Relaxed point defects in LuRe2BC (Cmcm)

Each is one defect in a periodic cell, named by the atoms that it adds and removes. Nearby atoms may have rearranged, and its site needn't be the most stable one. Unless it was free, the lattice is the bulk crystal's, which may come from another functional.

One interstitial H atom (B4C4HLu4Re8), relaxed in r2SCAN with the lattice free:
21
Lattice="6.5825 0.0005 0.0015 -8.2285 -5.5733 -0.0057 -9.8753 -0.0057 -7.2385" pbc="T T T"
Re -11.568 -3.609 -6.802
Re -8.201 -3.563 -6.828
B -6.593 -2.807 -5.47
Lu -4.964 -0.441 -5.468
Lu -1.628 -0.419 -5.453
B -9.88 -3.021 -5.439
H -3.309 -1.718 -5.007
Re -5.017 -3.66 -4.108
Re -8.161 -3.624 -4.095
C -11.537 -5.498 -3.582
C -8.22 -5.506 -3.645
Re -3.332 -1.86 -3.166
Re -6.549 -1.819 -3.137
Lu -3.289 -4.947 -1.852
B -1.659 -2.722 -1.88
Lu -6.598 -4.969 -1.793
B -4.926 -2.681 -1.809
Re -3.244 -1.779 -0.534
Re -0.052 -1.821 -0.541
C -4.93 -5.478 -0.024
C -1.661 -5.529 -0.005
